Relaxed structures from a DFT study of interstitial O in amorphous In-Ga-Zn oxide (In:Ga:Zn = 3:1:2)

They can include metastable forms and reference structures, such as a clean host or a free molecule. Learned potentials proposed many of the starting structures, and made any amorphous part.

A periodic cell (Ga12In36O97Zn24), relaxed in r2SCAN:
169
Lattice="12.8884 0 0 0 12.8884 0 0 0 12.8884" pbc="T T T"
O 3.377 5.789 0.038
Ga 4.199 7.383 0.003
In 10.534 2.063 0.055
Zn 3.535 1.221 0.175
O 9.787 10.335 0.213
In 0.609 12.36 0.154
In 9.191 5.099 0.273
O 9.086 0.347 0.359
O 10.535 6.905 0.394
O 12.679 9.812 0.422
O 4.402 2.907 0.551
In 6.519 3.065 0.568
O 8.633 2.862 0.815
O 4.822 10.451 1.109
O 1.968 1.035 1.219
O 0.491 7.184 1.163
Zn 11.219 10.772 1.397
Ga 5.7 12.266 1.433
O 0.307 4.524 1.492
O 7.988 7.618 1.496
In 6.437 9.136 1.486
In 0.354 2.427 1.555
In 1.401 9.075 1.604
O 7.376 11.385 1.635
Zn 6.564 6.055 1.731
O 5.085 7.387 1.666
O 12.357 12.404 1.892
O 6.579 1.142 2.034
Ga 8.434 1.377 1.963
O 2.119 11.023 2.049
In 11.792 6.057 2.063
O 11.19 2.24 2.214
O 6.107 4.226 2.321
O 9.83 5.188 2.291
Zn 4.261 3.62 2.441
O 3.06 5.036 2.781
O 4.589 12.441 2.941
Zn 2.908 0.981 2.965
O 2.812 8.537 3.109
In 3.959 10.393 3.123
O 10.52 10.906 3.212
O 9.203 0.347 3.267
Zn 11.131 0.469 3.316
In 9.073 7.005 3.323
O 11.078 7.586 3.335
O 6.021 9.71 3.435
O 1.172 2.486 3.476
In 8.461 11.089 3.455
In 0.73 11.722 3.513
O 8.384 2.933 3.574
In 3.834 6.753 3.559
O 0.215 9.676 3.618
O 4.18 2.209 3.837
In 10.342 3.718 3.796
In 1.317 4.597 3.802
O 7.137 6.342 3.761
O 12.145 4.929 3.996
In 5.771 0.798 4.099
In 6.951 4.215 4.318
O 8.738 9.036 4.262
O 2.215 0.002 4.468
In 11.093 9.4 4.493
O 1.751 6.578 4.683
O 12.397 0.098 4.822
In 6.713 8.337 4.783
O 7.365 12.231 4.811
Zn 8.546 1.379 4.883
In 1.539 8.758 4.957
O 5.105 4.635 5.137
O 9.782 5.691 5.112
Zn 11.599 6.432 5.097
O 3.502 10.209 5.194
O 10.279 2.147 5.275
O 4.766 7.427 5.311
In 0.971 1.759 5.415
O 6.756 2.009 5.543
Zn 3.804 3.275 5.538
O 1.965 3.87 5.744
O 12.087 8.075 5.907
O 1.066 10.605 6.233
In 2.95 11.932 6.231
O 5.169 12.726 6.304
O 7.243 7.227 6.441
O 6.336 9.76 6.441
Ga 6.634 11.544 6.374
Zn 4.22 8.922 6.482
O 10.836 10.506 6.491
In 2.131 5.987 6.649
O 7.537 4.598 6.746
Zn 8.847 6.171 6.685
O 12.554 2.771 6.823
In 5.695 5.801 6.769
In 12.538 12.065 6.813
O 2.259 8.149 6.885
O 1.535 0.518 7.022
Ga 5.747 1.52 7.033
Ga 10.837 2.145 6.993
O 4.082 2.215 7.175
Zn 10.923 8.643 7.372
Zn 9.642 11.7 7.414
O 10.95 0.39 7.652
O 3.854 5.559 7.681
O 7.787 12.024 7.729
O 0.558 5.556 7.911
In 1.005 9.381 7.998
O 9.738 3.051 8.132
O 9.306 7.761 8.07
In 7.048 8.487 8.068
Ga 7.963 3.56 8.18
Ga 0.449 3.736 8.166
O 3.284 11.777 8.337
O 4.67 8.937 8.412
O 6.671 2.23 8.492
In 2.891 1.163 8.597
O 12.873 11.152 8.753
O 6.212 6.606 8.854
O 12.24 8.457 8.885
O 2.027 3.167 9.065
Zn 3.23 4.68 9.337
Zn 4.38 7.177 9.257
Ga 3.822 10.323 9.298
O 0.159 1.138 9.39
Zn 12.612 6.444 9.432
O 9.964 11.431 9.442
O 10.776 5.886 9.575
Zn 7.984 11.324 9.587
O 12.292 3.682 9.701
O 7.509 9.497 9.719
O 8.094 4.356 9.839
Ga 9.674 7.271 9.846
O 2.135 9.602 9.805
In 11.197 0.229 9.889
O 4.514 1.089 10.012
O 1.386 0.637 10.097
Ga 5.695 2.503 10.1
In 10.239 3.914 10.092
O 2.875 6.454 10.072
In 11.475 10.162 10.104
Zn 1.252 11.509 10.266
O 4.941 4.183 10.424
O 10.017 1.669 10.808
In 6.711 5.758 10.762
O 4.778 10.664 10.826
In 0.67 2.63 10.92
Zn 2.102 7.967 10.933
O 10.542 8.562 11.005
Zn 5.452 12.539 11.013
Zn 6.158 9.232 11.058
O 8.45 6.927 11.173
O 0.455 6.841 11.272
O 12.213 11.796 11.278
O 7.48 12.186 11.259
Zn 8.275 1.09 11.462
O 5.396 7.478 11.479
O 6.73 2.168 11.555
O 2.201 11.777 11.928
O 1.908 3.682 12.093
Zn 3.826 4.146 12.059
O 10.636 4.043 12.164
In 12.086 8.002 12.45
O 7.316 9.677 12.536
O 12.597 1.581 12.552
In 9.001 8.384 12.648
Zn 3.572 10.635 12.55
O 2.825 8.664 12.694
O 7.102 5.109 12.804
O 4.91 12.88 12.81
In 1.345 5.567 12.873
Ga 8.324 11.432 12.861

A periodic cell (Ga12In36O97Zn24), relaxed in HSE06:
169
Lattice="12.8884 0 0 0 12.8884 0 0 0 12.8884" pbc="T T T"
In 10.55 2.065 0.061
O 3.354 5.791 0.089
In 0.588 12.417 0.141
Zn 3.549 1.248 0.197
O 9.768 10.302 0.194
O 9.119 0.277 0.325
In 9.22 5.095 0.289
O 10.53 6.899 0.367
O 12.661 9.784 0.424
O 4.436 2.92 0.559
In 6.554 3.063 0.593
O 8.648 2.781 0.864
O 0.49 7.187 1.144
O 4.816 10.444 1.117
O 1.975 1.067 1.246
O 0.292 4.532 1.441
Zn 11.204 10.765 1.373
Ga 5.678 12.237 1.438
O 7.988 7.624 1.483
In 6.418 9.117 1.481
In 0.366 2.454 1.579
In 1.388 9.083 1.592
O 7.378 11.391 1.624
Zn 6.569 6.071 1.706
O 5.072 7.383 1.657
Ga 8.424 1.202 1.862
O 12.356 12.393 1.877
O 6.579 1.118 2.031
In 11.812 6.073 2.054
O 2.123 11.008 2.066
O 11.213 2.24 2.202
O 6.114 4.25 2.311
O 9.858 5.211 2.28
Zn 4.278 3.623 2.456
O 3.077 5.027 2.857
Zn 2.936 0.954 2.984
O 4.588 12.429 2.953
O 2.775 8.542 3.108
In 3.947 10.383 3.13
O 10.487 10.906 3.188
O 9.178 0.382 3.3
Zn 11.124 0.495 3.323
In 9.081 7.029 3.308
O 11.076 7.612 3.301
O 5.981 9.654 3.419
O 1.147 2.516 3.51
In 3.805 6.788 3.543
In 8.447 11.067 3.451
In 0.728 11.732 3.493
O 0.209 9.703 3.633
O 8.403 3.084 3.668
O 7.146 6.382 3.742
O 4.208 2.193 3.841
In 10.36 3.76 3.794
In 1.331 4.603 3.858
O 12.162 4.958 3.97
In 5.794 0.774 4.101
O 8.719 9.032 4.248
In 6.945 4.304 4.3
In 11.092 9.421 4.468
O 2.199 12.884 4.474
O 1.732 6.591 4.704
O 12.401 0.088 4.816
In 6.699 8.323 4.784
O 7.278 12.136 4.751
Zn 8.569 1.51 4.858
In 1.516 8.77 4.965
O 9.789 5.743 5.099
Zn 11.599 6.466 5.066
O 5.154 4.596 5.207
O 3.482 10.209 5.193
O 10.344 2.175 5.258
O 4.751 7.407 5.291
In 0.962 1.746 5.419
O 6.781 1.922 5.569
Zn 3.824 3.247 5.551
O 1.996 3.884 5.769
O 12.075 8.108 5.877
In 2.942 11.928 6.234
O 1.065 10.609 6.253
O 5.159 12.692 6.337
O 7.22 7.214 6.442
O 6.321 9.728 6.442
Ga 6.615 11.51 6.353
Zn 4.209 8.903 6.467
O 10.832 10.526 6.461
In 2.146 6.003 6.655
Zn 8.842 6.173 6.683
O 12.575 2.778 6.831
O 7.558 4.609 6.811
In 5.711 5.777 6.814
In 12.536 12.058 6.802
O 2.233 8.159 6.884
O 1.541 0.522 7.017
Ga 10.858 2.155 6.988
Ga 5.767 1.475 7.055
O 4.11 2.187 7.188
Zn 10.916 8.67 7.348
Zn 9.648 11.727 7.399
O 10.969 0.398 7.642
O 3.857 5.599 7.706
O 7.783 12.003 7.69
O 0.592 5.556 7.926
In 0.999 9.397 8.002
O 9.75 3.03 8.144
O 9.306 7.778 8.061
In 7.038 8.473 8.062
Ga 7.974 3.54 8.211
Ga 0.47 3.739 8.172
O 3.268 11.775 8.339
O 4.642 8.932 8.41
O 6.679 2.216 8.514
In 2.901 1.161 8.594
O 12.854 11.159 8.751
O 6.218 6.604 8.872
O 12.231 8.476 8.862
O 2.039 3.161 9.064
Zn 4.375 7.172 9.249
Ga 3.809 10.321 9.293
O 0.165 1.141 9.418
Zn 3.238 4.681 9.354
Zn 12.6 6.455 9.416
O 9.964 11.441 9.427
O 10.767 5.887 9.568
Zn 7.98 11.321 9.555
O 12.304 3.689 9.705
O 7.465 9.51 9.692
Ga 9.681 7.285 9.829
O 2.118 9.608 9.8
In 11.203 0.225 9.875
O 8.112 4.337 9.865
O 4.52 1.089 10.015
O 1.377 0.646 10.075
Ga 5.705 2.494 10.124
In 10.254 3.917 10.087
O 2.908 6.445 10.134
In 11.464 10.171 10.091
Zn 1.239 11.517 10.272
O 4.96 4.175 10.443
O 10.04 1.647 10.825
In 6.735 5.754 10.766
O 4.753 10.655 10.826
In 0.676 2.641 10.919
Zn 2.095 7.975 10.93
O 10.554 8.568 10.989
Zn 5.435 12.528 11.027
O 8.44 6.962 11.137
Zn 6.142 9.22 11.05
O 7.474 12.17 11.243
O 0.445 6.856 11.264
O 12.199 11.798 11.27
Zn 8.285 1.069 11.448
O 5.414 7.457 11.508
O 6.743 2.156 11.579
O 1.921 3.708 12.05
O 2.161 11.774 11.952
Zn 3.842 4.171 12.085
O 10.607 4.022 12.156
In 12.075 7.999 12.443
O 7.297 9.657 12.54
O 12.617 1.605 12.561
In 8.99 8.367 12.635
Zn 3.554 10.639 12.557
O 2.822 8.663 12.695
O 7.159 5.093 12.805
In 1.333 5.573 12.841
Ga 8.299 11.38 12.83
O 4.884 12.864 12.824
Ga 4.183 7.375 12.885

A periodic cell (Ga12In36O97Zn24, charge -1, net moment 1 μB), relaxed in r2SCAN:
169
Lattice="12.8884 0 0 0 12.8884 0 0 0 12.8884" pbc="T T T"
In 10.547 2.01 0.036
In 1.337 5.637 0.099
In 0.592 12.35 0.148
O 9.776 10.302 0.187
O 9.075 0.325 0.346
In 9.172 5.038 0.27
O 10.525 6.89 0.374
O 12.686 9.824 0.418
O 4.372 2.873 0.65
In 6.462 3.039 0.555
O 8.599 2.835 0.789
O 4.79 10.438 1.112
O 1.962 0.986 1.217
O 0.45 7.23 1.208
In 0.439 2.511 1.41
Zn 11.199 10.754 1.385
Ga 5.677 12.26 1.434
O 7.961 7.603 1.483
In 6.397 9.115 1.474
O 0.279 4.612 1.62
O 5.059 7.347 1.596
In 1.407 9.076 1.62
O 7.36 11.366 1.624
Zn 6.549 6.038 1.716
Ga 8.415 1.351 1.932
O 12.332 12.358 1.884
O 6.567 1.128 2.036
O 2.128 11.005 2.042
In 11.728 6.087 2.088
O 11.224 2.263 2.163
O 6.114 4.228 2.321
O 9.781 5.187 2.29
Zn 4.245 3.645 2.473
O 3.017 5.094 2.686
Zn 2.893 1.028 2.931
O 4.593 12.43 2.957
O 2.817 8.521 3.147
In 3.95 10.393 3.148
O 9.214 0.35 3.238
O 10.489 10.872 3.192
Zn 11.15 0.509 3.256
In 9.022 7.011 3.333
O 11.024 7.6 3.344
O 1.159 2.498 3.398
O 5.995 9.688 3.424
In 8.446 11.1 3.448
In 0.734 11.73 3.489
O 8.358 2.931 3.588
In 3.821 6.714 3.637
O 0.21 9.677 3.625
In 10.335 3.681 3.756
In 1.276 4.609 3.765
O 7.083 6.374 3.768
O 4.148 2.233 3.867
O 12.09 4.926 4.042
In 5.737 0.834 4.091
In 6.938 4.234 4.324
O 8.708 9.047 4.269
O 2.223 0.006 4.443
In 11.076 9.407 4.498
O 1.748 6.557 4.716
O 12.39 0.098 4.78
In 6.699 8.367 4.81
O 7.362 12.261 4.806
Zn 8.504 1.36 4.871
In 1.518 8.743 4.975
O 5.055 4.7 5.053
O 9.719 5.702 5.101
Zn 11.539 6.419 5.125
O 10.252 2.108 5.249
O 3.517 10.234 5.23
In 0.974 1.786 5.353
O 4.754 7.46 5.36
O 6.696 2.005 5.569
Zn 3.791 3.337 5.616
O 1.922 3.861 5.686
O 12.058 8.066 5.903
O 1.076 10.584 6.229
In 2.95 11.976 6.237
Ga 6.668 11.565 6.389
O 5.158 12.683 6.362
O 7.236 7.241 6.458
Zn 4.184 8.941 6.527
O 6.377 9.78 6.463
O 10.825 10.511 6.493
O 12.534 2.804 6.744
O 7.479 4.61 6.713
In 2.058 5.958 6.707
Zn 8.822 6.165 6.693
In 5.645 5.835 6.75
In 12.554 12.055 6.758
O 2.229 8.125 6.905
O 1.474 0.531 6.972
Ga 10.834 2.163 6.956
Ga 5.668 1.499 7.066
O 3.976 2.138 7.167
Zn 10.927 8.647 7.389
O 3.818 5.308 7.53
Zn 9.708 11.762 7.467
O 11.063 0.442 7.673
O 7.834 12.068 7.721
O 0.434 5.513 7.928
In 1.016 9.409 8.028
O 9.709 3.066 8.072
Ga 7.935 3.567 8.142
O 9.348 7.67 8.093
In 7.06 8.488 8.083
Ga 0.362 3.692 8.175
O 4.663 9.005 8.436
O 3.114 11.794 8.388
O 6.626 2.277 8.467
In 2.724 1.175 8.66
O 12.826 11.153 8.723
O 6.158 6.607 8.835
O 12.243 8.463 8.894
O 1.98 3.248 9.018
Zn 3.288 4.712 9.305
Ga 3.772 10.366 9.328
Zn 4.424 7.288 9.415
Zn 12.67 6.523 9.451
O 10.017 11.556 9.456
O 12.209 3.1 9.615
Zn 8.055 11.356 9.577
O 10.887 5.787 9.677
O 7.526 9.534 9.705
In 11.489 0.372 9.833
O 0.84 0.711 9.756
O 4.646 0.934 9.768
O 8.127 4.366 9.796
O 2.757 6.55 9.783
O 2.108 9.621 9.836
Ga 9.739 7.167 9.861
Ga 5.635 2.483 10.082
In 10.262 3.804 10.084
In 11.439 10.212 10.117
Zn 1.248 11.685 10.193
O 4.935 4.183 10.412
In 6.704 5.7 10.729
O 10.043 1.607 10.781
O 4.76 10.666 10.839
In 0.888 2.454 10.906
Zn 2.096 7.961 10.917
O 10.543 8.545 10.98
Zn 6.159 9.268 11.034
Zn 5.486 12.528 11.02
O 8.438 6.903 11.134
O 3.096 2.043 11.18
O 0.468 6.854 11.314
O 12.207 11.808 11.277
O 7.487 12.162 11.258
Zn 8.286 1.073 11.418
O 5.344 7.489 11.38
O 6.699 2.127 11.522
O 2.193 11.825 11.88
Zn 3.636 3.892 12.051
O 10.623 3.998 12.16
O 1.588 3.655 12.397
O 12.587 1.502 12.531
In 12.071 8.026 12.451
O 7.297 9.647 12.531
Zn 3.541 10.658 12.55
O 3.347 5.736 12.638
In 8.979 8.349 12.624
O 2.816 8.624 12.691
O 7.087 5.086 12.775
Ga 4.183 7.325 12.84
O 4.914 12.857 12.802
Zn 3.447 1.162 12.873
Ga 8.318 11.413 12.856

A periodic cell (Ga12In36O97Zn24, charge -1, net moment 1 μB), relaxed in HSE06:
169
Lattice="12.8884 0 0 0 12.8884 0 0 0 12.8884" pbc="T T T"
Zn 3.472 1.194 0.022
In 10.564 2.013 0.036
In 1.298 5.633 0.037
In 0.579 12.391 0.139
O 9.753 10.268 0.178
O 9.115 0.263 0.313
In 9.203 5.028 0.293
O 10.514 6.881 0.356
O 12.66 9.802 0.42
O 4.418 2.886 0.647
In 6.507 3.039 0.572
O 8.625 2.769 0.836
O 4.782 10.434 1.119
O 1.966 1.016 1.24
O 0.446 7.228 1.181
In 0.444 2.52 1.442
Zn 11.181 10.756 1.366
Ga 5.658 12.23 1.43
O 7.958 7.611 1.477
In 6.376 9.098 1.469
O 0.299 4.615 1.602
O 5.043 7.352 1.597
In 1.388 9.088 1.599
O 7.362 11.378 1.611
Zn 6.55 6.056 1.695
Ga 8.412 1.193 1.837
O 12.33 12.355 1.871
O 6.573 1.108 2.025
O 2.123 11.001 2.047
In 11.753 6.102 2.084
O 11.242 2.259 2.161
O 6.138 4.247 2.313
O 9.817 5.205 2.285
Zn 4.281 3.642 2.479
O 3.061 5.068 2.796
Zn 2.929 0.982 2.943
O 4.593 12.424 2.959
O 2.764 8.546 3.142
In 3.935 10.391 3.152
O 10.45 10.891 3.173
O 9.177 0.388 3.278
Zn 11.133 0.509 3.273
In 9.034 7.033 3.325
O 11.026 7.632 3.303
O 1.138 2.52 3.435
O 5.955 9.638 3.407
In 8.419 11.077 3.446
In 0.733 11.743 3.47
In 3.78 6.779 3.594
O 0.191 9.713 3.63
O 8.389 3.076 3.688
In 10.371 3.694 3.732
O 7.092 6.411 3.75
In 1.285 4.613 3.789
O 4.188 2.202 3.855
O 12.1 4.949 4.023
In 5.78 0.808 4.079
In 6.952 4.328 4.309
O 8.689 9.047 4.255
O 2.211 12.885 4.449
In 11.067 9.433 4.468
O 1.707 6.577 4.709
O 7.258 12.158 4.749
O 12.398 0.088 4.777
In 6.681 8.353 4.807
Zn 8.53 1.489 4.864
In 1.461 8.748 4.979
O 9.72 5.792 5.096
Zn 11.541 6.455 5.094
O 10.322 2.129 5.237
O 5.128 4.618 5.161
O 3.506 10.239 5.225
O 4.736 7.426 5.32
In 0.968 1.774 5.357
O 6.732 1.897 5.599
Zn 3.808 3.27 5.581
O 1.963 3.882 5.699
O 12.057 8.107 5.864
O 1.076 10.588 6.244
In 2.948 11.964 6.243
Ga 6.639 11.53 6.373
O 5.139 12.643 6.43
O 7.202 7.232 6.459
Zn 4.157 8.904 6.496
O 6.351 9.746 6.461
O 10.827 10.534 6.458
In 2.077 5.963 6.673
Zn 8.817 6.183 6.703
In 12.557 12.052 6.75
O 12.564 2.805 6.76
O 7.519 4.625 6.785
In 5.67 5.801 6.79
O 2.194 8.132 6.889
O 1.488 0.531 6.964
Ga 10.86 2.173 6.957
Ga 5.686 1.455 7.092
O 4.007 2.13 7.177
Zn 10.923 8.675 7.358
Zn 9.714 11.775 7.449
O 3.823 5.479 7.612
O 11.08 0.446 7.667
O 7.834 12.032 7.681
O 0.486 5.524 7.932
In 1.01 9.42 8.026
O 9.726 3.042 8.088
O 9.345 7.706 8.08
In 7.032 8.477 8.076
Ga 7.952 3.548 8.179
Ga 0.394 3.709 8.176
O 4.623 8.979 8.421
O 3.086 11.785 8.403
O 6.637 2.262 8.489
In 2.736 1.175 8.646
O 12.815 11.16 8.719
O 6.178 6.604 8.859
O 12.233 8.482 8.866
O 2.002 3.23 9.007
Zn 3.284 4.701 9.321
Ga 3.757 10.347 9.318
Zn 12.643 6.533 9.427
Zn 4.401 7.241 9.363
O 10.017 11.544 9.437
Zn 8.049 11.34 9.546
O 12.238 3.18 9.628
O 0.818 0.731 9.749
O 10.86 5.805 9.655
O 7.476 9.537 9.681
In 11.483 0.343 9.822
O 4.626 0.952 9.794
O 8.144 4.343 9.832
Ga 9.732 7.199 9.841
O 2.092 9.611 9.823
O 2.795 6.505 9.939
Ga 5.649 2.473 10.107
In 10.278 3.819 10.082
In 11.44 10.214 10.106
Zn 1.246 11.704 10.183
O 4.949 4.172 10.435
In 6.725 5.703 10.737
O 10.078 1.594 10.789
O 4.74 10.651 10.829
In 0.874 2.461 10.895
Zn 2.075 7.977 10.929
O 10.551 8.557 10.968
Zn 6.138 9.24 11.029
Zn 5.467 12.513 11.02
O 8.425 6.945 11.101
O 3.081 2.034 11.195
O 7.487 12.148 11.238
O 0.434 6.873 11.303
O 12.195 11.807 11.271
Zn 8.305 1.051 11.396
O 5.354 7.462 11.414
O 6.724 2.117 11.541
O 2.154 11.815 11.89
Zn 3.666 3.941 12.083
O 10.606 3.984 12.157
O 1.614 3.676 12.333
In 12.045 8.025 12.451
O 7.275 9.631 12.534
Zn 3.53 10.665 12.547
O 12.603 1.527 12.551
In 8.962 8.332 12.618
O 2.808 8.635 12.698
O 7.146 5.074 12.777
O 3.322 5.738 12.764
Ga 4.162 7.325 12.838
Ga 8.293 11.363 12.824
O 4.896 12.837 12.805

A periodic cell (Ga12In36O97Zn24, charge -1, net moment 1 μB), relaxed in HSE06:
169
Lattice="12.8884 0 0 0 12.8884 0 0 0 12.8884" pbc="T T T"
Zn 3.469 1.197 0.016
In 10.564 2.013 0.038
In 1.301 5.635 0.029
In 0.579 12.392 0.138
O 9.753 10.269 0.179
O 9.115 0.265 0.318
In 9.202 5.025 0.293
O 10.512 6.881 0.357
O 12.66 9.804 0.422
O 4.418 2.884 0.641
In 6.506 3.041 0.572
O 8.624 2.772 0.836
O 4.781 10.435 1.123
O 1.965 1.022 1.241
O 0.447 7.226 1.181
Zn 11.18 10.759 1.367
Ga 5.657 12.233 1.428
In 0.433 2.512 1.46
O 7.956 7.613 1.477
In 6.375 9.1 1.469
O 0.304 4.608 1.591
O 5.039 7.355 1.615
In 1.388 9.09 1.599
O 7.36 11.381 1.611
Zn 6.549 6.057 1.696
Ga 8.413 1.198 1.841
O 12.33 12.359 1.871
O 6.572 1.111 2.023
O 2.121 11.006 2.048
In 11.755 6.096 2.08
O 11.235 2.256 2.167
O 6.131 4.247 2.314
O 9.818 5.203 2.284
Zn 4.275 3.64 2.469
O 3.065 5.065 2.814
Zn 2.933 0.973 2.941
O 4.592 12.427 2.958
O 2.756 8.553 3.149
In 3.934 10.394 3.155
O 10.445 10.898 3.172
O 9.17 0.39 3.284
Zn 11.126 0.503 3.274
In 9.035 7.03 3.321
O 11.027 7.629 3.301
O 1.135 2.524 3.447
O 5.96 9.643 3.409
In 8.413 11.079 3.446
In 0.732 11.743 3.473
In 3.782 6.789 3.581
O 0.182 9.716 3.627
O 8.385 3.075 3.687
In 10.365 3.701 3.743
In 1.287 4.615 3.794
O 7.095 6.407 3.751
O 4.188 2.2 3.851
O 12.102 4.95 4.017
In 5.784 0.808 4.077
In 6.945 4.325 4.308
O 8.693 9.046 4.254
O 2.208 -0.001 4.452
In 11.057 9.434 4.463
O 1.697 6.58 4.707
O 12.393 0.087 4.78
In 6.683 8.352 4.805
O 7.249 12.155 4.75
Zn 8.528 1.492 4.868
In 1.439 8.742 4.98
O 9.725 5.784 5.094
Zn 11.543 6.458 5.086
O 10.318 2.135 5.243
O 5.13 4.606 5.183
O 3.517 10.251 5.227
O 4.738 7.424 5.313
In 0.961 1.768 5.362
O 6.729 1.895 5.602
Zn 3.806 3.254 5.57
O 1.971 3.895 5.709
O 12.057 8.11 5.859
O 1.075 10.588 6.24
In 2.947 11.966 6.247
Ga 6.635 11.528 6.377
O 5.137 12.643 6.442
O 7.208 7.23 6.455
Zn 4.154 8.905 6.484
O 6.356 9.744 6.461
O 10.826 10.534 6.457
In 2.08 5.962 6.667
Zn 8.822 6.18 6.701
O 12.563 2.81 6.758
O 7.527 4.625 6.791
In 5.679 5.798 6.793
In 12.555 12.049 6.751
O 2.192 8.133 6.886
O 1.488 0.531 6.968
Ga 10.86 2.176 6.962
Ga 5.687 1.455 7.098
O 4.008 2.134 7.18
Zn 10.925 8.677 7.357
Zn 9.712 11.776 7.449
O 3.829 5.55 7.648
O 11.079 0.448 7.667
O 7.833 12.031 7.682
O 0.496 5.53 7.938
In 1.011 9.422 8.026
O 9.726 3.042 8.096
O 9.347 7.707 8.079
In 7.036 8.476 8.075
Ga 7.953 3.553 8.189
Ga 0.394 3.714 8.174
O 4.614 8.975 8.41
O 3.076 11.781 8.411
O 6.638 2.267 8.492
In 2.738 1.177 8.651
O 12.816 11.161 8.72
O 6.181 6.61 8.861
O 12.232 8.483 8.863
O 2.002 3.23 8.998
Zn 3.275 4.693 9.331
Zn 4.368 7.214 9.287
Ga 3.756 10.341 9.319
Zn 12.644 6.536 9.43
O 10.017 11.543 9.436
Zn 8.049 11.338 9.547
O 12.236 3.185 9.624
O 0.812 0.734 9.748
O 10.862 5.807 9.655
O 7.471 9.537 9.682
In 11.479 0.342 9.823
O 4.636 0.943 9.788
O 8.143 4.35 9.841
Ga 9.732 7.2 9.841
O 2.092 9.604 9.824
O 2.81 6.488 9.993
Ga 5.648 2.47 10.111
In 10.278 3.822 10.086
In 11.441 10.215 10.107
Zn 1.25 11.709 10.178
O 4.946 4.169 10.436
In 6.717 5.716 10.744
O 10.079 1.595 10.792
O 4.741 10.642 10.828
In 0.868 2.462 10.893
Zn 2.08 7.981 10.937
O 10.552 8.558 10.968
Zn 6.136 9.223 11.029
Zn 5.47 12.505 11.018
O 8.426 6.948 11.101
O 3.082 2.023 11.181
O 7.49 12.149 11.24
O 0.433 6.88 11.303
O 12.194 11.809 11.273
Zn 8.306 1.052 11.398
O 5.373 7.451 11.443
O 6.724 2.117 11.544
O 2.153 11.813 11.889
Zn 3.672 3.952 12.079
O 10.609 3.985 12.159
O 1.633 3.693 12.295
In 12.043 8.026 12.454
O 7.274 9.634 12.534
Zn 3.532 10.666 12.546
O 12.606 1.534 12.556
In 8.96 8.333 12.618
O 2.813 8.636 12.705
O 7.145 5.075 12.783
O 3.33 5.733 12.806
Ga 4.166 7.322 12.845
Ga 8.293 11.364 12.825
O 4.89 12.832 12.802
